Computed properties of CsRb2TaS2Se2 (Fmm2)

CsRb2TaS2Se2 was built from Rb3TaS2Se2 (Fmm2; itself a constructed crystal) by replacing 33.3% of the Rb by Cs in an ordered pattern.

How was it computed?
VASP relaxed the cell in r2SCAN, with PBE PAW potentials (S, Se, Rb_sv, Cs_sv, Ta_pv), a 450 eV cutoff, Gaussian smearing of 0.02 eV. That geometry also served for the hybrid HSE06 (VASP). A copy was also relaxed with PBEsol (GPAW).

Computing times, on virtual CPUs of a shared Intel Xeon server
Method | k-points | One run
r2SCAN (VASP) | 4×4×4 | not given
r2SCAN (GPAW) | 4×4×4 | 4.9 min on 4 CPUs
PBEsol (GPAW) | 4×4×4 | 2.5 min on 2 CPUs
LAK (VASP) | 4×4×4 | not given
MS0 (VASP) | 4×4×4 | not given
HSE06 (VASP) | 3×3×3 | not given
DD-r2SCANH (VASP) | 3×3×3 | not given
One run is the wall time to compute the 8-atom cell from scratch, at fixed geometry with those k-points, plus any analysis of its bands, orbitals and charges, which differs between methods. One run of DD-r2SCANH (VASP) leaves out the run for its permittivity.

The formation energy's elemental references include the S8 molecule.

What does the calculation predict?
Property | r2SCAN | HSE06 | PBEsol
Band gap (eV) | 2.85 | 3.39 | 2.44
Formation energy (eV/atom) | −1.431 | n/a | −1.189
Volume per atom (Å³) | 36.30 | n/a | 34.68
Bulk modulus (GPa) | 16 | n/a | 16
Harmonic-mean electron mass (m_e) | 1.107 | n/a | 1.069
Harmonic-mean hole mass (m_e) | 1.61 | n/a | 1.42

In r2SCAN the gap is direct; the valence edge is mainly Se p and S p; the conduction edge is mainly Ta d. The hybrid DD-r2SCANH in the program VASP disagrees on the band gap, giving 4.41 eV.

What is known of its stability?
At 0 K, PBEsol finds no imaginary vibration at the zone centre. Its r2SCAN energy of mixing from Rb3TaS2Se2 and Cs3TaS2Se2 in the Fmm2 structure is −7 meV/atom.

Where are the atoms?
The crystal is orthorhombic, Fmm2 (No. 42), with a = 10.407 Å, b = 12.626 Å, c = 8.841 Å. Its sites are S 8d (0.3260, 0, 0.157); Se 8c (0, 0.1638, 0.359); Cs 4a (0, 0, 0.996); Rb 8b (1/4, 1/4, 0.116); Ta 4a (0, 0, 0.505).